Relaxed structures from a DFT study of these cases:
- an O vacancy with added Cl near the interface of amorphous SiO2 on amorphous InGaZnO4 (model 2)
- an O vacancy near the interface of amorphous SiO2 on amorphous InGaZnO4 (model 2)

They can include metastable forms and reference structures, such as a clean host or a free molecule. Learned potentials proposed many of the starting structures, and made any amorphous part.

A periodic cell (ClGa20In20O149Si35Zn20, charge +1), relaxed in r2SCAN:
245
Lattice="11 0 0 0 11 0 0 0 26.7144" pbc="T T T"
In 8.4 5.789 0.068
In 0.012 9.021 0.057
Zn 9.037 1.151 0.224
O 7.006 1.451 0.162
O 3.553 9.022 0.186
O 7.253 3.955 0.534
Zn 10.737 3.514 0.594
O 6.689 6.891 0.735
O 6.817 9.477 0.893
Zn 5.911 0.164 0.964
O 9.757 10.534 0.971
Ga 2.562 10.502 1.103
Zn 2.675 7.544 1.253
O 9.749 7.799 1.284
Zn 2.368 2.533 1.704
O 3.957 6.202 1.692
O 4.246 0.045 1.783
O 9.565 2.409 1.792
O 1.451 9.167 1.816
O 1.036 4.068 1.997
O 9.084 5.324 2.071
O 1.638 0.833 2.15
In 8.505 9.209 2.241
Zn 10.722 6.541 2.324
Zn 10.583 0.703 2.418
In 7.898 3.43 2.555
In 5.714 6.644 2.583
O 1.49 6.821 2.948
O 3.495 3.278 3.015
In 2.823 5.213 3.169
O 6.615 1.981 3.33
O 7.465 7.624 3.431
Ga 4.576 10.23 3.438
O 8.951 10.796 3.507
O 6.752 5.054 3.627
Ga 1.649 8.579 3.628
In 0.046 3.565 3.747
O 3.559 8.717 3.691
O 6.374 10.161 3.746
Ga 8.496 5.983 3.798
Zn 4.834 2.349 3.996
Zn 1.934 0.817 4.232
O 0.157 1.606 4.235
Ga 7.382 0.639 4.37
O 9.144 4.071 4.367
O 4.424 6.219 4.433
O 10.061 6.753 4.396
O 3.88 0.585 4.473
O 0.939 9.994 4.618
O 1.532 4.624 5.042
Zn 10.089 0.062 5.12
Zn 6.889 8.658 5.089
Ga 5.739 5.117 5.3
Ga 3.73 7.68 5.459
O 1.817 7.763 5.544
O 8.622 1.319 5.607
O 4.598 3.599 5.587
Ga 2.773 3.57 6.039
In 0.272 6.327 6.041
O 5.029 8.985 5.961
O 8.324 9.555 6.047
O 6.646 6.743 6.106
O 6.161 0.955 6.225
O 2.355 1.761 6.193
In 8.991 3.235 6.337
O 7.036 4.238 6.406
In 4.308 0.038 6.49
Ga 1.112 9.472 6.456
O 10.973 10.945 6.917
O 9.545 5.331 7.058
O 3.977 6.668 7.091
Zn 7.84 0.398 7.238
Zn 6.109 2.684 7.23
Ga 0.87 1.492 7.311
O 10.867 3.024 7.282
Ga 7.733 5.816 7.288
O 2.701 9.865 7.278
O 10.9 8.302 7.436
Zn 5.576 7.745 7.482
Ga 9.102 8.857 7.509
O 2.801 4.038 7.808
O 8.013 2.292 8.074
O 1.085 6.094 8.158
Ga 2.947 5.826 8.319
O 8.265 7.431 8.339
Zn 10.887 4.542 8.475
O 4.443 0.582 8.589
O 8.431 10.161 8.713
Zn 3.365 2.45 8.804
O 1.658 1.466 8.971
O 5.39 3.041 8.994
O 7.077 5.364 9.039
O 5.45 8.729 9.052
Ga 0.671 7.781 9.214
In 3.567 9.697 9.176
Ga 8.589 2.711 9.741
O 2.578 7.791 9.663
Ga 5.572 4.656 9.836
Ga 8.679 6.196 9.781
O 3.909 5.551 9.922
Zn 9.945 10.648 9.9
O 9.988 1.577 10.047
O 9.471 4.414 9.994
O 0.503 9.508 10.032
In 7.157 9.015 10.149
O 10.405 6.905 10.261
Ga 0.72 2.108 10.383
In 5.222 1.269 10.47
O 3.612 2.567 10.818
O 1.138 3.883 10.847
O 7.365 2.08 11.033
O 7.892 7.203 11.127
O 3.551 10.609 11.087
Ga 3.57 7.133 11.187
O 6.171 10.547 11.338
O 8.846 9.804 11.409
Ga 2.924 4.082 11.524
Zn 10.832 5.143 11.524
O 5.75 4.747 11.684
In 1.589 10.095 11.734
O 0.887 1.047 11.84
O 5.226 7.796 11.826
O 2.857 5.799 12.313
In 9.64 8.041 12.275
In 7.763 0.409 12.376
Zn 6.674 3.295 12.508
O 2.754 8.425 12.469
In 6.622 6.433 12.656
In 4.591 9.649 12.699
O 10.807 6.435 12.884
O 5.987 1.716 13.272
O 3 3.434 13.342
Cl 8.273 4.535 13.434
Zn 1.447 7.222 13.366
O 0.309 9.168 13.351
In 1.561 1.96 13.53
O 8.089 7.585 13.749
O 10.917 3.175 13.934
O 2.129 10.957 13.906
O 8.561 10.957 14.126
In 3.512 5.166 14.28
O 5.363 6.183 14.446
O 5.393 10.508 14.374
Si 1.003 10.016 14.593
Si 5.549 1.078 14.716
O 2.26 6.595 15.133
O 4.089 1.657 15.278
O 10.89 10.914 15.335
Si 8.339 7.625 15.352
Si 9.323 10.448 15.42
Si 10.789 3.142 15.524
O 9.337 8.846 15.637
O 4.232 8.227 15.703
O 1.688 9.053 15.681
O 6.71 1.567 15.773
O 1.474 2.533 15.755
Si 5.43 7.141 15.794
O 9.414 2.361 15.942
O 9.019 6.325 15.999
O 6.856 7.823 16.001
Si 2.682 7.867 16.081
Si 3.065 2.48 16.209
O 3.743 4.024 16.249
O 10.772 4.466 16.454
Si 8.125 1.569 16.602
O 8.64 0.053 16.753
O 5.06 6.159 17.019
Si 9.681 5.445 17.176
Si 4.665 4.683 17.494
O 3.028 1.912 17.686
O 2.575 7.614 17.656
O 5.985 3.842 17.773
O 8.492 4.665 17.934
O 7.865 2.144 18.085
O 10.43 6.359 18.271
O 0.655 0.831 18.488
Si 7.417 3.624 18.525
O 3.715 4.721 18.766
Si 1.944 1.787 18.877
Si 2.594 7.948 19.239
O 1.374 3.232 19.307
O 9.829 9.787 19.36
O 3.007 9.479 19.54
Si 10.8 0.069 19.659
Si 10.844 6.623 19.818
O 1.151 7.563 19.827
O 2.851 1.105 20.024
O 3.668 7.028 19.997
O 7.282 3.767 20.117
Si 3.815 5.448 20.222
O 9.881 1.161 20.447
O 0.113 5.188 20.542
O 9.721 7.477 20.614
Si 2.537 10.623 20.594
Si 1.242 4.034 20.716
Si 9.273 9.024 20.725
O 0.94 10.524 20.683
O 5.264 5.269 20.837
O 2.638 4.774 21.093
O 7.679 9.078 21.056
Si 6.492 4.398 21.387
O 0.957 2.89 21.821
Si 9.354 0.631 21.898
O 9.804 10.028 21.941
O 7.734 0.566 22.007
O 3.166 10.521 22.044
O 7.422 5.385 22.224
O 5.852 3.205 22.261
Si 7.208 10.031 22.312
O 5.618 9.883 22.387
O 10.012 1.573 23.027
Si 4.372 10.62 23.088
Si 0.459 2.289 23.229
O 9.674 4.999 23.405
O 8.782 7.395 23.364
O 4.855 1.104 23.472
Si 8.286 5.848 23.508
Si 5.304 2.633 23.646
O 7.818 9.724 23.791
O 1.387 1.217 24.037
O 3.959 3.392 24.204
O 0.521 3.499 24.282
O 0.972 6.025 24.291
Si 8.865 8.637 24.402
O 3.848 9.916 24.43
Si 10.812 4.915 24.519
O 6.471 2.83 24.764
O 3.249 7.33 24.836
O 10.31 9.133 24.84
O 7.568 5.586 24.901
Si 2.077 6.372 25.418
O 5.601 8.34 25.441
Si 4.013 8.649 25.402
Si 1.224 1.253 25.665
Si 3.472 3.525 25.737
O 8.174 8.119 25.81
O 2.751 4.952 25.955
O 10.251 4.934 26.061
O 10.807 1.822 26.206
O 2.402 2.345 26.265
O 1.552 10.79 26.263
Si 6.38 2.908 26.381
Si 6.742 8.239 26.548
O 1.315 7.149 26.614
O 4.773 3.173 26.688

A periodic cell (ClGa20In20O149Si35Zn20, charge +1), relaxed in r2SCAN:
245
Lattice="11 0 0 0 11 0 0 0 26.7144" pbc="T T T"
O 4.767 3.179 0.017
In 0.005 9.031 0.028
In 8.471 5.873 0.141
O 3.511 9.048 0.109
Zn 9.048 1.167 0.238
O 7.028 1.508 0.214
Zn 10.759 3.518 0.595
O 7.241 4.024 0.607
O 6.698 6.948 0.732
O 6.793 9.516 0.898
Zn 5.911 0.211 0.957
O 9.758 10.535 0.98
Ga 2.552 10.504 1.077
Zn 2.68 7.56 1.221
O 9.724 7.777 1.238
Zn 2.377 2.527 1.711
O 3.967 6.235 1.693
O 4.242 0.036 1.758
O 9.593 2.423 1.813
O 1.453 9.162 1.804
O 1.065 4.071 1.991
O 1.643 0.827 2.146
O 9.133 5.336 2.112
In 8.492 9.224 2.229
Zn 10.734 6.585 2.342
Zn 10.594 0.701 2.427
In 7.924 3.444 2.581
In 5.736 6.659 2.576
O 3.508 3.289 3.013
O 1.501 6.832 2.951
In 2.836 5.226 3.158
O 6.637 1.992 3.341
O 7.489 7.639 3.437
Ga 4.59 10.233 3.41
O 8.966 10.789 3.525
O 6.777 5.08 3.634
Ga 1.666 8.59 3.625
In 0.065 3.579 3.734
O 3.569 8.729 3.694
O 6.386 10.165 3.74
Ga 8.522 5.999 3.829
Zn 4.853 2.364 3.977
Zn 1.956 0.826 4.231
O 0.19 1.624 4.235
Ga 7.393 0.644 4.387
O 9.178 4.095 4.389
O 4.44 6.232 4.441
O 10.078 6.793 4.421
O 3.898 0.594 4.45
O 0.953 10.005 4.616
O 1.559 4.634 5.038
Zn 10.122 0.1 5.121
Zn 6.91 8.673 5.094
Ga 5.768 5.149 5.303
Ga 3.738 7.682 5.472
O 8.657 1.353 5.595
O 4.638 3.612 5.582
O 1.828 7.773 5.552
Ga 2.804 3.591 6.042
O 5.045 8.981 5.957
In 0.292 6.327 6.054
O 6.669 6.768 6.127
O 8.319 9.579 6.091
O 6.205 0.93 6.182
O 2.397 1.779 6.205
In 4.337 0.011 6.445
In 9.044 3.259 6.36
O 7.087 4.27 6.385
Ga 1.115 9.487 6.455
O 0.009 10.983 6.918
Zn 6.139 2.698 7.077
O 9.557 5.359 7.083
O 3.999 6.681 7.121
Zn 7.905 0.421 7.236
Ga 0.92 1.517 7.335
O 10.908 3.045 7.318
Ga 7.748 5.834 7.315
O 2.713 9.862 7.265
Zn 5.595 7.768 7.504
O 10.905 8.345 7.47
Ga 9.103 8.874 7.548
O 2.826 4.061 7.81
O 8.077 2.29 8.073
O 1.087 6.116 8.142
Ga 2.943 5.853 8.339
O 8.25 7.466 8.399
O 4.436 0.58 8.506
Zn 10.912 4.563 8.518
Zn 3.428 2.451 8.768
O 5.44 3.073 8.819
O 8.454 10.186 8.756
O 1.71 1.513 9.005
O 5.458 8.8 9.043
O 7.046 5.414 9.056
Ga 0.654 7.826 9.233
In 3.528 9.701 9.171
O 2.569 7.741 9.635
Ga 8.625 2.7 9.764
Ga 5.605 4.588 9.85
Ga 8.646 6.2 9.836
O 9.454 4.426 10
O 3.869 5.451 9.988
Zn 9.932 10.633 9.984
O 0.535 9.556 10.093
In 5.481 1.244 10.168
O 10.025 1.569 10.174
O 10.391 6.914 10.239
In 7.171 9.013 10.164
Ga 0.746 2.147 10.413
O 1.148 3.977 10.661
O 3.966 2.676 10.793
O 7.344 2.003 10.92
O 3.48 10.614 11.034
O 7.85 7.183 11.219
Ga 2.918 4.203 11.276
Ga 3.412 7.178 11.254
O 6.161 10.547 11.309
Zn 10.912 5.298 11.424
O 8.8 9.819 11.49
O 5.879 4.675 11.7
O 5.123 7.74 11.781
In 1.54 10.249 11.837
O 1.178 1.303 11.933
O 2.592 5.846 12.272
In 7.713 0.529 12.402
Zn 5.157 3.07 12.504
In 9.486 8.064 12.452
O 2.649 8.499 12.483
In 4.565 9.64 12.557
In 6.482 6.398 12.699
O 10.713 6.458 12.895
O 3.259 3.493 13.033
O 6.054 1.684 13.385
Zn 1.302 7.364 13.393
O 0.161 9.225 13.395
Cl 8.44 4.275 13.497
In 1.706 2.104 13.783
O 7.977 7.376 13.904
O 1.904 0.018 14.039
O 10.79 2.737 14.151
O 8.265 10.92 14.221
In 3.155 5.167 14.294
O 5.264 10.371 14.293
O 5.075 6.209 14.379
Si 5.426 0.909 14.69
Si 0.766 10.081 14.688
O 3.957 1.598 15.005
Si 9.714 3.473 15.028
O 1.992 6.659 15.159
O 2.287 3.553 15.395
O 10.619 10.927 15.412
Si 8.055 7.622 15.524
Si 9.062 10.494 15.532
Si 5.113 7.18 15.726
O 3.946 8.29 15.656
O 8.612 2.603 15.823
O 9.018 8.884 15.76
O 1.399 9.088 15.779
O 6.28 1.262 16.013
O 10.317 4.597 16.031
O 6.519 7.891 15.962
Si 3.42 2.653 16.122
Si 2.429 7.916 16.123
O 8.578 6.407 16.443
O 4.666 3.62 16.469
Si 7.694 1.599 16.714
O 8.488 0.205 16.869
O 4.682 6.189 16.923
Si 9.634 5.464 17.233
O 2.701 1.852 17.285
Si 4.95 4.753 17.589
O 2.404 7.683 17.7
O 6.463 4.707 18.066
O 7.44 2.262 18.161
O 10.619 6.349 18.168
O 8.969 4.426 18.274
O 0.552 0.764 18.363
Si 1.851 1.732 18.636
Si 7.587 3.762 18.745
O 3.912 4.499 18.781
O 1.338 3.16 19.193
Si 2.585 7.886 19.291
O 9.854 9.71 19.316
Si 10.787 0.024 19.592
O 2.885 1.035 19.667
O 3.074 9.372 19.681
Si 10.875 6.56 19.776
O 3.689 6.874 19.866
O 1.174 7.497 19.96
Si 3.842 5.311 20.193
O 7.412 3.769 20.337
O 9.85 1.107 20.369
O 0.092 5.103 20.475
O 9.686 7.393 20.514
Si 2.581 10.681 20.501
Si 1.215 3.936 20.617
O 0.979 10.58 20.613
Si 9.271 8.953 20.67
O 5.234 5.187 20.942
O 2.61 4.67 21
O 7.676 9.022 21.011
Si 6.487 4.376 21.519
O 0.95 2.798 21.739
Si 9.352 0.575 21.827
O 7.732 0.526 21.915
O 9.814 9.971 21.874
O 3.231 10.86 21.946
Si 7.187 10.007 22.236
O 5.873 3.123 22.33
O 5.591 9.893 22.297
O 7.303 5.428 22.39
O 10.012 1.507 22.964
Si 4.379 10.652 23.043
Si 0.449 2.242 23.167
O 9.632 5.006 23.421
O 8.799 7.416 23.383
Si 8.273 5.887 23.586
O 4.969 1.028 23.658
Si 5.341 2.591 23.732
O 7.792 9.735 23.724
O 1.375 1.202 24.023
O 3.969 3.337 24.236
O 0.486 3.473 24.199
O 0.971 5.991 24.282
O 3.752 9.807 24.257
Si 8.853 8.691 24.381
Si 10.8 4.888 24.501
O 6.499 2.902 24.832
O 3.269 7.267 24.84
O 10.296 9.202 24.818
O 7.61 5.667 25.011
Si 3.985 8.639 25.336
Si 2.069 6.341 25.414
O 5.586 8.402 25.422
Si 1.205 1.253 25.647
Si 3.47 3.502 25.76
O 8.16 8.228 25.801
O 2.731 4.92 25.967
O 10.269 4.911 26.055
O 10.795 1.834 26.193
O 2.396 2.322 26.268
O 1.518 10.789 26.254
Si 6.391 2.969 26.447
Si 6.726 8.29 26.533
O 1.309 7.145 26.597

A periodic cell (ClGa20In20O149Si35Zn20, net moment 1 μB), relaxed in r2SCAN:
245
Lattice="11 0 0 0 11 0 0 0 26.7144" pbc="T T T"
In 10.991 9.023 0.044
In 8.433 5.824 0.116
Zn 9.016 1.149 0.224
O 6.986 1.473 0.162
O 3.523 9.029 0.158
Zn 10.727 3.501 0.605
O 7.229 3.985 0.553
O 6.711 6.928 0.738
O 6.794 9.504 0.891
Zn 5.903 0.198 1
O 9.739 10.527 0.969
Ga 2.539 10.505 1.094
Zn 2.658 7.55 1.244
O 9.713 7.774 1.247
Zn 2.342 2.528 1.734
O 3.955 6.22 1.678
O 4.22 0.047 1.775
O 9.535 2.397 1.772
O 1.424 9.167 1.801
O 1.019 4.061 2.004
O 1.613 0.826 2.145
O 9.091 5.318 2.094
In 8.486 9.214 2.24
Zn 10.707 6.559 2.341
Zn 10.558 0.712 2.427
In 7.892 3.435 2.568
In 5.713 6.658 2.577
O 1.485 6.829 2.932
O 3.514 3.301 2.982
In 2.828 5.227 3.167
O 6.602 1.98 3.318
O 7.466 7.636 3.434
Ga 4.559 10.243 3.436
O 8.939 10.803 3.512
O 6.745 5.067 3.628
Ga 1.628 8.589 3.622
O 3.535 8.733 3.672
O 6.361 10.175 3.728
In 0.053 3.599 3.784
Ga 8.488 5.985 3.82
Zn 4.826 2.37 3.993
Zn 1.915 0.825 4.243
O 0.149 1.626 4.227
Ga 7.363 0.65 4.386
O 9.133 4.078 4.38
O 4.423 6.24 4.419
O 10.059 6.765 4.394
O 3.86 0.608 4.461
O 0.914 10.01 4.606
O 1.548 4.641 5.046
Zn 10.08 0.091 5.127
Zn 6.879 8.675 5.088
Ga 5.731 5.141 5.306
Ga 3.717 7.701 5.444
O 1.802 7.783 5.527
O 8.617 1.343 5.609
O 4.594 3.616 5.583
O 5.016 9.01 5.933
Ga 2.775 3.59 6.067
In 0.265 6.34 6.055
O 6.643 6.761 6.108
O 8.304 9.579 6.06
O 6.162 0.966 6.203
O 2.353 1.778 6.22
In 8.993 3.25 6.363
O 7.034 4.254 6.405
Ga 1.093 9.486 6.445
In 4.295 0.064 6.478
O 10.97 10.966 6.92
O 9.537 5.341 7.07
O 3.972 6.69 7.062
Zn 7.838 0.417 7.246
Zn 6.106 2.701 7.205
O 10.873 3.029 7.297
Ga 7.726 5.832 7.298
O 2.685 9.883 7.254
Ga 0.878 1.497 7.355
O 10.885 8.321 7.434
Zn 5.559 7.775 7.475
Ga 9.085 8.879 7.522
O 2.816 4.077 7.83
O 8.026 2.293 8.103
O 1.075 6.106 8.156
Ga 2.956 5.881 8.331
O 8.252 7.454 8.355
Zn 10.907 4.542 8.488
O 4.401 0.631 8.553
O 8.422 10.182 8.732
Zn 3.346 2.493 8.836
O 1.641 1.488 9.031
O 5.433 3.067 8.973
O 7.084 5.38 9.048
O 5.446 8.819 9.007
Ga 0.657 7.809 9.206
In 3.527 9.724 9.157
O 2.562 7.775 9.605
Ga 8.583 2.725 9.78
Ga 8.656 6.216 9.794
Ga 5.593 4.659 9.87
O 4.003 5.638 9.889
Zn 9.918 10.645 9.932
O 9.461 4.434 10.013
O 0.5 9.539 10.038
O 9.964 1.572 10.141
In 7.129 9.046 10.164
O 10.393 6.938 10.27
In 5.286 1.296 10.369
Ga 0.695 2.099 10.464
O 3.742 2.665 10.815
O 1.127 3.906 10.775
O 3.493 10.642 11.044
O 7.363 2.129 11.102
Ga 3.548 7.12 11.142
O 7.887 7.214 11.169
O 6.161 10.609 11.342
Zn 10.854 5.204 11.419
O 8.829 9.806 11.459
Ga 2.836 4.013 11.587
O 5.919 4.79 11.729
O 5.197 7.86 11.735
In 1.55 10.148 11.76
O 0.957 1.135 11.967
O 2.891 5.772 12.298
In 9.632 8.021 12.31
In 7.778 0.413 12.435
O 2.7 8.399 12.404
Zn 6.575 3.255 12.573
In 4.511 9.678 12.618
In 6.535 6.575 12.673
O 10.788 6.368 12.89
O 2.853 3.404 13.344
Zn 1.455 7.157 13.309
O 0.26 9.116 13.35
O 6.287 1.707 13.569
Cl 8.28 4.533 13.705
In 1.412 1.905 13.838
O 8.101 7.54 13.82
O 2.129 10.832 13.928
O 10.538 2.817 13.951
O 8.465 10.935 14.248
In 3.462 5.088 14.312
O 5.39 10.392 14.284
O 5.287 6.263 14.423
Si 0.968 9.934 14.596
Si 5.572 0.897 14.804
Si 9.662 3.462 15.066
O 2.194 6.52 15.138
O 4.146 1.576 15.193
O 10.896 10.923 15.287
Si 8.2 7.746 15.432
Si 9.336 10.497 15.489
O 1.757 2.631 15.714
O 4.077 8.246 15.707
O 1.508 8.942 15.739
O 9.277 8.893 15.741
O 8.56 2.587 15.825
Si 5.337 7.242 15.759
O 6.68 8.094 15.891
O 10.273 4.541 16.1
Si 2.562 7.794 16.096
O 6.435 1.062 16.174
Si 3.249 2.463 16.184
O 4.027 3.988 16.201
O 8.614 6.462 16.308
Si 7.866 1.467 16.782
O 8.837 0.192 16.861
O 5.15 6.23 17.005
Si 9.526 5.485 17.208
Si 4.783 4.741 17.478
O 3.219 1.929 17.693
O 2.531 7.53 17.673
O 6.097 3.947 17.881
O 8.607 4.589 18.172
O 10.528 6.299 18.177
O 7.765 2.065 18.274
O 0.77 0.79 18.418
Si 7.459 3.59 18.686
O 3.747 4.777 18.689
Si 2.049 1.774 18.796
O 1.429 3.197 19.249
Si 2.589 7.927 19.238
O 9.903 9.763 19.288
O 3.016 9.46 19.504
Si 10.874 0.055 19.577
Si 10.863 6.582 19.753
O 1.147 7.549 19.839
O 2.91 1.093 19.989
O 3.672 7.031 20.011
Si 3.835 5.444 20.172
O 9.936 1.145 20.35
O 7.331 3.723 20.274
O 0.137 5.149 20.481
O 9.7 7.438 20.501
Si 9.303 9.005 20.639
Si 2.575 10.621 20.556
Si 1.275 3.997 20.653
O 0.977 10.528 20.651
O 5.288 5.259 20.777
O 2.667 4.745 21.032
O 7.706 9.077 20.975
Si 6.464 4.409 21.453
Si 9.396 0.617 21.798
O 0.996 2.872 21.78
O 7.773 0.568 21.892
O 9.83 10.008 21.858
O 3.198 10.518 22.01
Si 7.241 10.044 22.228
O 5.769 3.232 22.298
O 7.334 5.426 22.314
O 5.65 9.904 22.325
O 10.04 1.549 22.941
Si 4.4 10.608 23.059
Si 0.474 2.277 23.183
O 9.636 5.011 23.409
O 8.778 7.419 23.358
O 4.874 1.085 23.492
Si 8.267 5.884 23.549
Si 5.266 2.628 23.681
O 7.847 9.765 23.713
O 1.387 1.219 24.025
O 3.907 3.358 24.228
O 0.49 3.491 24.23
O 0.953 6.013 24.283
Si 8.865 8.681 24.375
O 3.861 9.878 24.379
Si 10.79 4.903 24.508
O 6.44 2.869 24.781
O 3.235 7.314 24.826
O 10.317 9.159 24.814
O 7.585 5.648 24.961
Si 2.053 6.367 25.413
O 5.587 8.326 25.441
Si 4 8.636 25.387
Si 1.2 1.254 25.653
Si 3.438 3.519 25.763
O 8.159 8.214 25.785
O 2.721 4.95 25.962
O 10.249 4.912 26.055
O 10.777 1.82 26.178
O 1.532 10.792 26.249
O 2.366 2.345 26.276
Si 6.361 2.937 26.403
Si 6.737 8.27 26.542
O 1.294 7.156 26.6
O 4.747 3.182 26.705

A periodic cell (ClGa20In20O149Si35Zn20, charge +1), relaxed in r2SCAN:
245
Lattice="11 0 0 0 11 0 0 0 26.7144" pbc="T T T"
O 4.764 3.175 0.022
In 0.01 9.024 0.031
In 8.475 5.872 0.147
O 3.516 9.043 0.11
Zn 9.047 1.163 0.24
O 7.028 1.506 0.22
Zn 10.758 3.513 0.595
O 7.237 4.024 0.609
O 6.699 6.947 0.737
O 6.791 9.516 0.902
Zn 5.912 0.214 0.977
O 9.759 10.53 0.978
Ga 2.555 10.5 1.077
Zn 2.683 7.553 1.218
O 9.725 7.77 1.239
Zn 2.373 2.521 1.719
O 3.966 6.223 1.69
O 4.238 0.034 1.766
O 9.589 2.422 1.814
O 1.455 9.156 1.798
O 1.059 4.064 1.996
O 1.64 0.82 2.147
O 9.128 5.332 2.119
In 8.491 9.22 2.225
Zn 10.593 0.699 2.423
Zn 10.728 6.579 2.351
In 7.916 3.442 2.582
In 5.731 6.651 2.579
O 1.499 6.827 2.945
O 3.497 3.279 3.029
In 2.829 5.219 3.154
O 6.625 1.989 3.333
O 7.485 7.638 3.432
Ga 4.582 10.233 3.421
O 8.95 10.796 3.511
O 6.771 5.074 3.645
Ga 1.667 8.582 3.617
In 0.048 3.571 3.736
O 3.57 8.719 3.687
Ga 8.514 5.999 3.833
O 6.377 10.171 3.751
Zn 4.849 2.359 3.996
Zn 1.947 0.82 4.231
O 0.177 1.614 4.233
Ga 7.385 0.65 4.386
O 9.164 4.095 4.396
O 4.434 6.222 4.438
O 10.072 6.789 4.426
O 3.89 0.591 4.464
O 0.952 9.996 4.601
O 1.542 4.635 5.032
Zn 10.095 0.084 5.106
Zn 6.904 8.671 5.09
Ga 5.755 5.135 5.313
Ga 3.737 7.676 5.465
O 1.828 7.765 5.547
O 8.643 1.361 5.596
O 4.625 3.603 5.589
Ga 2.788 3.584 6.018
O 5.037 8.981 5.955
In 0.286 6.32 6.06
O 6.666 6.773 6.11
O 8.319 9.587 6.069
O 6.191 0.959 6.204
O 2.359 1.779 6.197
In 9.014 3.268 6.368
O 7.056 4.269 6.426
Ga 1.118 9.479 6.436
In 4.343 0.017 6.462
O 10.972 10.954 6.891
O 9.55 5.366 7.095
O 4.001 6.667 7.11
Zn 7.882 0.431 7.232
Zn 6.135 2.693 7.193
Ga 0.86 1.504 7.3
O 10.889 3.056 7.299
Ga 7.747 5.858 7.303
O 2.706 9.874 7.254
Zn 5.584 7.763 7.499
O 10.913 8.333 7.453
Ga 9.122 8.899 7.521
O 2.844 4.048 7.788
O 8.068 2.291 8.095
O 1.091 6.104 8.151
Ga 2.949 5.833 8.328
O 8.261 7.504 8.382
O 4.432 0.618 8.525
Zn 10.919 4.541 8.545
Zn 3.34 2.4 8.697
O 8.463 10.21 8.731
O 1.618 1.428 8.968
O 5.523 3.057 8.98
O 7.013 5.502 9.036
O 5.443 8.823 9.02
Ga 0.657 7.827 9.215
In 3.52 9.738 9.162
O 2.568 7.775 9.613
Ga 8.6 2.717 9.782
Ga 5.606 4.654 9.848
Ga 8.635 6.238 9.82
Zn 9.95 10.675 9.939
O 9.399 4.456 10.009
O 3.888 5.482 9.98
In 7.165 9.062 10.109
O 0.517 9.554 10.073
O 10.001 1.596 10.16
O 10.386 6.938 10.242
In 5.266 1.32 10.364
Ga 0.753 2.14 10.401
O 3.644 2.606 10.632
O 1.109 3.992 10.59
O 3.472 10.662 11.037
O 7.372 2.098 11.085
Ga 3.41 7.179 11.211
O 7.851 7.244 11.2
Ga 2.91 4.155 11.288
O 6.146 10.595 11.292
Zn 10.936 5.312 11.396
O 8.813 9.823 11.453
O 5.959 4.779 11.695
O 5.104 7.806 11.741
In 1.509 10.248 11.814
O 1.054 1.264 11.938
O 2.615 5.855 12.239
In 7.734 0.394 12.436
In 9.532 8.066 12.405
O 2.637 8.511 12.45
Zn 6.642 3.27 12.562
In 4.514 9.666 12.565
In 6.469 6.551 12.688
O 10.731 6.446 12.885
O 3.096 3.455 12.997
Zn 1.346 7.317 13.377
O 0.162 9.221 13.379
O 6.208 1.692 13.451
Cl 8.524 4.383 13.563
In 1.717 2.083 13.755
O 8.023 7.418 13.898
O 1.933 10.996 14.022
O 10.779 2.641 14.211
In 3.199 5.085 14.243
O 5.329 10.396 14.241
O 8.329 10.832 14.258
O 5.116 6.195 14.353
Si 5.474 0.924 14.698
Si 0.8 10.053 14.672
O 4.002 1.584 14.995
Si 9.767 3.388 15.129
O 2.065 6.61 15.125
O 2.318 3.532 15.433
Si 8.097 7.6 15.529
O 10.674 10.879 15.454
O 3.993 8.268 15.645
Si 9.118 10.446 15.583
Si 5.148 7.144 15.714
O 1.442 9.03 15.728
O 8.568 2.592 15.834
O 9.058 8.842 15.85
O 6.557 7.847 15.963
O 6.295 1.191 16.064
Si 3.451 2.62 16.123
O 10.367 4.528 16.095
Si 2.475 7.869 16.093
O 8.614 6.34 16.395
O 4.716 3.564 16.486
Si 7.701 1.556 16.758
O 8.548 0.196 16.903
O 4.711 6.145 16.898
O 2.743 1.804 17.288
Si 9.651 5.437 17.255
Si 4.972 4.717 17.587
O 2.431 7.653 17.674
O 6.479 4.683 18.087
O 7.461 2.236 18.197
O 10.616 6.348 18.175
O 8.98 4.406 18.296
O 0.574 0.75 18.361
Si 1.878 1.713 18.632
Si 7.6 3.741 18.773
O 3.922 4.483 18.772
O 1.362 3.144 19.184
Si 2.607 7.871 19.265
O 9.866 9.697 19.317
Si 10.805 0.009 19.588
O 2.9 1.023 19.679
O 3.089 9.361 19.652
Si 10.895 6.553 19.782
O 3.708 6.864 19.849
O 1.197 7.488 19.94
Si 3.858 5.301 20.181
O 9.871 1.097 20.364
O 7.434 3.755 20.363
O 0.114 5.091 20.467
O 9.713 7.386 20.53
Si 2.596 10.658 20.493
Si 1.236 3.922 20.608
O 0.994 10.553 20.605
Si 9.289 8.945 20.677
O 5.252 5.179 20.925
O 2.629 4.662 20.994
O 7.694 9.011 21.016
Si 6.493 4.371 21.53
O 0.968 2.79 21.736
Si 9.366 0.571 21.822
O 7.745 0.519 21.904
O 9.831 9.968 21.876
O 3.241 10.823 21.941
Si 7.202 10.002 22.236
O 5.868 3.123 22.337
O 5.607 9.883 22.299
O 7.298 5.43 22.402
O 10.021 1.508 22.957
Si 4.389 10.638 23.041
Si 0.459 2.24 23.164
O 9.632 5.005 23.422
O 8.799 7.416 23.389
O 4.969 1.02 23.649
Si 8.274 5.887 23.594
Si 5.338 2.583 23.736
O 7.806 9.741 23.726
O 1.38 1.2 24.024
O 3.964 3.326 24.241
O 0.489 3.471 24.194
O 0.972 5.988 24.281
O 3.761 9.8 24.259
Si 8.858 8.691 24.387
Si 10.801 4.884 24.501
O 6.495 2.895 24.836
O 3.272 7.261 24.84
O 10.304 9.195 24.822
O 7.613 5.666 25.019
Si 3.99 8.632 25.338
Si 2.07 6.336 25.413
O 5.591 8.392 25.423
Si 1.206 1.249 25.648
Si 3.468 3.497 25.765
O 8.162 8.233 25.807
O 2.73 4.916 25.968
O 10.271 4.906 26.055
O 10.793 1.829 26.192
O 2.392 2.319 26.274
O 1.522 10.786 26.254
Si 6.389 2.965 26.451
Si 6.727 8.289 26.538
O 1.31 7.141 26.595
